Relaxed point defects in ScTaN2 (P63/mmc)

Each is one defect in a periodic cell, named by the atoms that it adds and removes. Nearby atoms may have rearranged, and its site needn't be the most stable one. Unless it was free, the lattice is the bulk crystal's, which may come from another functional.

One interstitial H atom (HN12Sc6Ta6), relaxed in r2SCAN with the lattice free:
25
Lattice="-4.5929 -2.6517 0 4.5929 -2.6517 0 0 0 10.6779" pbc="T T T"
N -3.073 -1.803 1.271
N -0.024 -1.781 1.271
N 3.064 -1.781 1.271
Ta -0.049 -3.578 2.623
Ta -3.073 -3.513 2.623
H 1.52 -2.672 2.623
Ta -1.505 -0.926 2.623
N -3.073 -1.803 3.975
N -0.024 -1.781 3.975
N 3.064 -1.781 3.975
Sc -1.542 -2.672 5.333
Sc 1.52 -2.672 5.325
Sc -0.011 -0.02 5.333
N -0.011 -3.556 6.629
N -1.543 -0.904 6.629
N 1.52 -0.905 6.629
Ta -3.073 -1.788 7.962
Ta -0.011 -1.788 7.962
Ta 3.05 -1.788 7.962
N -0.011 -3.556 9.296
N -1.543 -0.904 9.296
N 1.52 -0.905 9.296
Sc -1.542 -2.672 10.591
Sc 1.52 -2.672 10.599
Sc -0.011 -0.02 10.591
